Relaxed structures from a DFT study of interstitial O near the interface of amorphous Al2O3 on amorphous InGaZnO4

They can include metastable forms and reference structures, such as a clean host or a free molecule. Learned potentials proposed many of the starting structures, and made any amorphous part.

A periodic cell (Al104Ga40In40O317Zn40, charge -2), relaxed in HSE06:
541
Lattice="11 11 0 -11 11 0 0 0 25.6374" pbc="T T T"
O -3.406 9.487 0.155
O 7.593 9.471 0.218
O 0.275 9.919 0.207
Ga -2.699 3.751 0.293
Ga -2.709 14.761 0.29
O 0.299 20.913 0.253
In 2.591 3.955 0.46
In 2.579 14.961 0.471
O -5.301 7.182 0.63
O 5.687 7.207 0.601
Zn -4.092 11.254 0.558
Zn 6.926 11.234 0.659
Zn -7.386 11.51 0.709
Zn 3.549 11.561 0.666
In -1.6 9.076 1.018
Ga -5.318 16.321 1.037
O -2.023 16.338 1.044
Ga 5.677 16.298 1.042
O -2.026 5.331 1.054
In -0.052 6.138 1.141
In -7.411 7.545 1.132
In 3.576 7.531 1.055
O 1.389 7.715 1.1
O 5.838 14.21 1.149
O -5.147 14.282 1.118
O 1.384 18.713 1.141
In -1.572 20.086 1.054
O 3.827 5.416 1.245
In -0.048 17.142 1.153
O 3.835 16.389 1.261
O -1.918 2.691 1.602
Zn -0.005 2.899 1.61
O 3.332 9.829 1.58
O -7.953 13.226 1.589
O 3.072 13.226 1.629
O -1.921 13.701 1.606
Zn -0.016 13.917 1.613
O 0.382 0.975 1.724
O -7.601 9.79 1.658
O 0.424 11.986 1.704
Zn 1.455 9.641 1.812
Zn -9.48 9.653 1.868
O -5.247 11.39 2.124
O 0.898 4.497 2.188
O 0.919 15.502 2.187
O 5.812 11.295 2.318
O -2.137 10.59 2.404
O -1.346 7.532 2.488
O 8.802 10.578 2.472
Ga -5.229 13.159 2.513
O -1.356 18.531 2.517
Ga 5.801 13.116 2.56
O -4.621 5.499 2.822
O -4.634 16.604 2.819
Zn -2.558 5.785 2.916
Zn -2.584 16.794 2.899
Ga -0.601 11.318 3.048
O -6.81 7.595 3.133
O 4.267 7.718 3.062
Ga 10.378 11.287 3.08
Ga -8.162 13.045 3.395
Ga 2.832 13.031 3.423
Zn -2.145 2.851 3.511
O -4.707 9.123 3.527
O 0.401 9.734 3.475
In 4.238 9.888 3.476
Zn -2.172 13.85 3.534
O 0.389 20.708 3.488
In -6.617 9.979 3.596
O 1.045 6.739 3.723
O -3.865 13.027 3.757
O 7.156 13.064 3.811
O -6.43 13.714 3.813
O 1.044 17.713 3.772
Ga -0.28 7.989 3.929
In -3.679 10.842 3.893
O 4.591 13.665 3.878
Ga 1.334 4.892 3.976
O -8.217 11.347 3.999
Zn -6.014 15.671 3.965
Zn 4.951 15.675 3.962
Ga 1.339 15.868 3.993
Ga -0.282 18.971 3.959
In 7.365 10.91 4.119
O 2.883 11.367 4.137
O -1.692 4.545 4.248
In -4.995 7.254 4.177
O -1.737 15.564 4.233
Zn 2.87 7.131 4.274
In 5.988 7.331 4.276
O 1.583 13.99 4.31
O 1.643 3.028 4.353
O 6.003 9.395 4.396
Zn 2.837 18.142 4.367
O -0.888 1.454 4.474
O 3.194 5.204 4.546
O -0.914 12.434 4.462
O 3.192 16.162 4.619
O -3.133 6.871 5.003
Zn -9.388 10.201 5.023
O -3.138 17.922 5.001
O 2.928 8.862 5.112
Zn 1.563 10.223 5.058
O -5.402 11.25 5.113
O -7.963 8.904 5.167
Ga -5.177 13.259 5.41
O 8.721 10.072 5.493
Ga 5.717 13.433 5.495
O -4.863 15.216 5.46
O 6.166 15.236 5.503
O -2.622 10.129 5.598
Zn 0.149 2.962 5.67
O -0.486 8.158 5.71
Zn 0.214 13.891 5.713
O -0.397 19.119 5.752
O 0.856 4.929 5.898
In -2.756 5.006 5.94
O 6.558 11.887 5.929
O 0.868 15.897 5.922
In -2.841 15.992 5.908
O -5.923 6.893 6.093
O 5.006 6.877 6.109
In 2.831 4.005 6.327
In -1.442 11.617 6.425
O -3.676 12.726 6.406
In 9.776 11.531 6.463
In 2.802 15.096 6.456
In -2.439 8.223 6.562
O -6.782 13.318 6.567
O 4.185 13.386 6.616
In -2.371 19.217 6.559
Zn 0.242 6.583 6.688
O -10.202 10.73 6.71
O 0.679 10.755 6.693
Zn 0.249 17.533 6.726
In 3.809 8.321 6.924
O -1.248 2.597 7.026
In -7.096 8.331 6.969
In -4.55 10.899 7.135
Zn -8.169 11.96 7.106
Zn 2.8 11.975 7.116
O -1.124 13.623 7.088
O 1.522 2.522 7.161
O 1.583 13.525 7.217
O 4.133 10.426 7.279
Zn -5.406 16.398 7.332
Zn -5.346 5.454 7.357
O -1.641 6.326 7.36
O -6.767 10.429 7.361
O -1.631 17.309 7.36
O 1.68 7.749 7.587
O 1.723 18.701 7.604
O -4.065 8.888 7.744
In 6.376 10.828 7.657
O -3.578 4.431 7.771
O 7.055 8.831 7.803
O -3.631 15.497 7.761
Ga 0.753 9.366 7.908
Ga 0.821 20.313 7.909
O 3.974 4.493 7.99
O 8.445 11.429 8.127
O 4.037 15.55 8.06
O -2.539 11.347 8.211
In -3.038 13.521 8.306
In 8.105 13.559 8.488
Ga -6.554 13.716 8.545
Ga 4.45 13.736 8.574
O -0.89 9.029 8.679
O -4.975 12.788 8.743
O 6.107 12.888 8.665
O -0.867 20.078 8.663
In 0.268 3.025 8.789
In 0.196 13.967 8.813
Zn -2.473 5.53 9.007
O -6.827 8.34 9.034
O 4.164 8.359 9.011
Zn -2.463 16.476 8.989
O -7.691 12.198 9.129
Ga 3.877 10.25 9.177
Ga -7.061 10.274 9.222
O 3.366 12.178 9.154
O 5.867 6.149 9.253
O -5.067 6.175 9.259
O -9.016 9.792 9.331
O 1.955 9.801 9.326
O -0.04 1.123 9.574
O -1.564 3.797 9.608
Zn 2.224 7.644 9.565
In 6.273 8.148 9.623
In -4.734 8.226 9.629
O -1.69 14.703 9.582
Zn 2.256 18.663 9.595
O -0.031 12.115 9.71
O 5.703 10.377 9.768
In 9.384 10.906 9.949
O 1.675 3.905 10.002
In -1.642 10.902 10.004
O 1.652 14.888 9.971
O -5.424 10.297 10.134
Zn -9.334 11.52 10.142
Ga -1.035 18.896 10.136
O -2.685 7.07 10.23
Ga -1.018 7.9 10.175
Zn 1.68 11.506 10.201
O -2.684 18.034 10.214
Ga 4.674 5.314 10.342
Ga 4.684 16.316 10.296
O 0.493 6.933 10.409
O 4.521 14.447 10.372
O -6.485 14.468 10.358
O 0.481 17.947 10.394
Zn -4.845 12.2 10.587
Zn 6.157 12.217 10.554
O 8.106 12.472 10.589
O -2.928 12.363 10.734
O 3.2 6.461 10.758
O 3.195 17.427 10.751
Ga 2.884 3.014 11.161
Ga 2.857 14.028 11.154
O -1.271 20.365 11.307
O -1.225 9.356 11.35
In 1.24 5.35 11.588
In -1.84 13.824 11.645
In 1.222 16.347 11.56
In -1.815 2.854 11.689
O -8.835 12.433 11.728
O 2.21 12.433 11.766
O -7.641 9.308 11.873
O 3.366 9.375 11.874
O -5.59 5.88 11.993
O 5.433 5.941 12.014
Zn -3.515 6.278 11.955
Ga -6.791 7.483 12.01
Ga 4.216 7.526 11.987
O -5.106 8.389 12.036
O 5.877 8.499 11.958
Zn -3.469 17.236 11.951
O -0.092 14.725 12.135
O -0.077 3.747 12.178
Zn -5.952 10.3 12.246
O 5.29 12.207 12.247
O -5.781 12.234 12.273
O -2.885 4.522 12.398
Zn 4.985 10.332 12.428
O -2.879 15.493 12.413
O 2.853 4.262 12.49
O 2.821 15.258 12.492
O -0.844 1.162 12.832
O -0.837 12.17 12.878
Ga 0.982 1.3 13.112
Ga -1.212 8.901 13.134
Ga 0.983 12.308 13.124
Ga -1.21 19.902 13.094
O -2.699 7.722 13.25
O -2.712 18.731 13.202
Zn 4.364 4.886 13.422
Ga -8.711 9.112 13.358
Ga 2.28 9.118 13.363
Zn 4.34 15.88 13.421
O 0.546 19.264 13.438
O 3.273 7.357 13.53
O 0.555 8.264 13.462
O 3.252 18.316 13.545
O 0.601 16.582 13.645
O 0.648 5.587 13.684
Ga -5.071 13.025 13.715
Ga 5.95 13.04 13.706
Ga -4.312 8.43 13.794
Ga 6.683 8.425 13.754
O 7.798 13.201 13.825
Al 0.007 3.997 13.923
O -3.226 13.188 13.877
Al -0.018 14.98 13.878
O -9.472 10.76 13.951
O 1.544 10.768 13.957
O -5.132 14.839 14.041
O 5.87 14.839 14.022
Al -3.24 4.067 14.063
O -4.721 10.183 14.079
O 6.256 10.176 14.082
Al -3.238 15.039 14.077
O 1.028 2.635 14.352
O 1.03 13.654 14.356
O -1.503 9.912 14.618
O 9.485 9.919 14.573
Al 0.666 17.951 14.649
Al 0.67 6.965 14.681
O -1.518 3.889 14.847
In -1.702 12.041 14.812
In 9.309 12.05 14.794
O -1.511 14.875 14.851
O -3.525 16.563 15.049
O -3.536 5.566 15.059
O -7.915 9.208 15.133
O 3.112 9.226 15.131
O 5.752 7.601 15.221
Al -7.356 7.489 15.345
Al 3.663 7.503 15.339
O -5.258 7.593 15.251
O 4.142 5.694 15.36
O -5.677 12.438 15.408
O 5.326 12.441 15.385
O 4.135 16.683 15.368
O -0.782 7.218 15.629
O -0.791 18.218 15.59
Al -9.059 10.431 15.691
Al 1.954 10.435 15.693
Al -4.802 10.917 15.673
Al 6.198 10.923 15.678
Al -5.169 5.677 15.845
O 1.996 6.765 15.779
Al -5.158 16.665 15.829
O 1.974 17.745 15.768
O 3.08 3.401 15.875
O 3.08 14.397 15.877
Al -1.165 19.954 16.023
Al 1.394 2.538 16.118
Al 2.5 5.053 16.135
Al -2.347 6.471 16.056
Al -1.164 8.955 16.078
Al 1.396 13.539 16.122
Al 2.494 16.048 16.145
Al -2.346 17.469 16.055
O -3.164 11.28 16.247
O 7.838 11.294 16.23
O -8.776 12.004 16.325
O 2.236 12.008 16.327
O -0.477 1.883 16.406
O 0.709 4.269 16.393
O -2.803 8.217 16.384
O 8.206 8.228 16.367
O 0.471 9.654 16.398
O -0.461 12.881 16.432
Al -6.395 13.747 16.434
Al 4.603 13.745 16.434
O 0.716 15.268 16.421
O 0.445 20.662 16.4
Al -1.16 3.574 16.678
Al -1.144 14.578 16.679
O -5.464 9.745 16.803
O 5.544 9.746 16.798
O -5.246 15.088 16.796
O 5.752 15.082 16.79
Al -4.49 8.202 16.939
Al 6.522 8.207 16.927
O -2.078 5.131 17.211
O -2.915 13.792 17.23
O 8.078 13.794 17.232
O -2.069 16.133 17.207
O -7.036 7.672 17.304
O 3.98 7.675 17.3
O -4.358 6.374 17.385
O -4.343 17.385 17.363
Al -3.712 4.305 17.628
Al -3.702 15.3 17.625
O -8.283 10.162 17.697
O 2.73 10.162 17.701
Al -6.81 9.318 17.849
Al 4.203 9.32 17.849
Al -3.092 12.144 17.781
Al 7.916 12.143 17.779
O 2.599 5.227 17.9
O -6.713 12.92 17.944
O 4.303 12.909 17.943
O 2.608 16.226 17.907
O 1.527 2.54 18.116
Al 0.984 9.574 18.107
O 1.539 13.537 18.123
Al 0.969 20.574 18.113
Al -8.374 12.046 18.163
Al 2.635 12.047 18.167
Al 2.756 6.895 18.345
Al 2.754 17.891 18.362
O -0.716 3.482 18.529
Al 1.12 4.326 18.491
O -0.713 14.486 18.534
Al 1.125 15.324 18.494
O 1.379 7.941 18.575
O -0.813 9.079 18.57
O 1.383 18.943 18.579
O -0.799 20.083 18.614
Al -0.103 1.796 18.732
O -4.266 8.487 18.72
O 6.75 8.492 18.708
O -4.51 11.531 18.651
O 6.501 11.528 18.653
Al -0.106 12.793 18.706
O 0.091 5.749 18.846
O -1.667 11.806 18.761
O 9.338 11.809 18.765
O -10.138 11.191 18.875
O 0.86 11.187 18.863
O 0.102 16.752 18.858
Al -3.791 17.778 19.138
Al -1.547 5.036 19.218
Al -3.802 6.775 19.151
Al -1.538 16.04 19.219
O -3.542 4.725 19.339
O -2.068 6.821 19.349
Al -0.314 7.423 19.273
O -3.533 15.732 19.33
O -2.06 17.823 19.348
Al -0.304 18.427 19.29
Al -5.883 12.498 19.474
Al 5.124 12.488 19.483
O -6.449 9.347 19.634
O 4.565 9.345 19.63
Al -1.512 10.296 19.657
Al 9.499 10.305 19.679
Al -4.619 9.963 19.79
Al 6.395 9.958 19.793
O -7.663 11.87 19.896
O 3.351 11.859 19.899
O 3.468 6.774 19.96
O 3.473 17.764 19.973
O 1.834 4.276 20.303
O 5.952 6.385 20.334
O 1.844 15.273 20.304
O -5.044 6.384 20.364
O -5.011 13.799 20.434
O 0.443 1.899 20.505
O -3.004 10.164 20.499
O 8.004 10.172 20.511
O 0.439 12.897 20.492
O 5.99 13.789 20.455
Al 4.862 7.762 20.747
Al 0.97 11.184 20.741
Al -6.147 7.763 20.763
O 2.054 9.742 20.841
Al -10.021 11.185 20.759
Al -4.847 15.621 20.766
Al 6.152 15.615 20.784
O -1.225 4.7 20.947
O -8.94 9.739 20.858
Al -7.253 10.453 20.949
O 5.585 11.34 20.886
O -5.425 11.352 20.879
O -1.22 15.71 20.949
Al 2.936 5.474 21.014
O 0.111 7.454 20.995
Al 3.751 10.433 20.957
Al 2.942 16.465 21.031
O 0.12 18.457 21.012
O -0.565 10.364 21.097
O -0.56 21.378 21.12
Al 1.313 3.034 21.449
O 6.223 8.774 21.449
Al 1.307 14.032 21.44
O -4.795 8.788 21.456
O 4.364 4.57 21.589
O 4.37 15.556 21.613
Al 0.072 5.768 21.806
Al 1.662 8.162 21.761
Al -4.398 12.668 21.8
Al 6.608 12.654 21.811
Al 0.079 16.768 21.814
Al 1.672 19.158 21.786
O -7.376 8.265 22.025
O 3.632 8.301 21.995
O 1.848 6.292 22.143
Al -3.404 9.623 22.128
Al 7.604 9.616 22.136
O -2.735 13.349 22.226
O 8.267 13.34 22.245
O 1.85 17.279 22.157
O -3.815 4.847 22.3
O -3.81 15.868 22.275
Al -2.131 4.197 22.387
Al -2.135 15.205 22.379
O 1.007 11.429 22.549
O -8.311 13.457 22.482
O 2.686 13.454 22.471
O 0.468 4 22.631
O -9.981 11.435 22.57
O 0.471 14.996 22.629
O -7.138 10.939 22.738
O 3.868 10.944 22.753
Al -0.395 10.229 22.879
Al -6.859 14.378 22.876
Al 4.142 14.355 22.893
Al -0.381 21.23 22.9
O -1.944 9.071 22.985
O 9.067 9.076 22.995
O -4.008 11.111 22.989
O 7.006 11.105 23.003
O -1.209 5.937 23.08
O -5.38 13.436 23.085
O 5.606 13.378 23.114
O -1.196 16.939 23.093
O 0.757 8.834 23.262
Al -8.518 11.864 23.324
Al 2.47 11.864 23.296
O 0.768 19.833 23.291
O 5.042 6.476 23.533
O -5.967 6.445 23.575
Al 4.159 7.94 23.618
Al -4.422 5.759 23.702
Al -6.856 7.907 23.652
Al -5.654 10.825 23.695
Al 5.358 10.854 23.717
Al -4.416 16.782 23.675
Al -1.72 7.457 23.751
Al -2.288 12.742 23.844
Al -1.701 18.463 23.762
Al 8.711 12.717 23.861
O -1.679 3.54 24.183
O -3.418 7.158 24.184
O -5.634 9.129 24.237
O 5.38 9.148 24.228
O -1.01 11.539 24.166
O 9.999 11.523 24.19
O -1.682 14.549 24.17
O -3.41 18.179 24.166
Al 0.105 3.928 24.316
Al 0.097 14.948 24.312
O -6.937 14.511 24.636
O 2.84 8.069 24.749
O 4.057 14.466 24.657
O 2.845 19.05 24.797
Al 1.047 8.398 24.997
O -8.821 11.538 24.986
O 2.151 11.562 24.956
Al 5.715 13.643 25.007
Al -5.287 13.675 24.97
Al 1.06 19.395 25.037
O -4.311 4.601 25.082
O -5.823 11.848 25.133
O -3.496 12.985 25.139
O -4.297 15.639 25.053
O 0.996 5.129 25.213
O -0.731 7.664 25.212
Al -4.441 8.222 25.19
Al 6.572 8.235 25.173
O 5.201 11.813 25.213
O 7.509 12.958 25.163
O 0.996 16.14 25.214
O -0.73 18.674 25.233
O 0.578 2.566 25.317
O 0.565 13.584 25.317
Al 0.467 0.74 25.506
Al 0.442 11.757 25.48
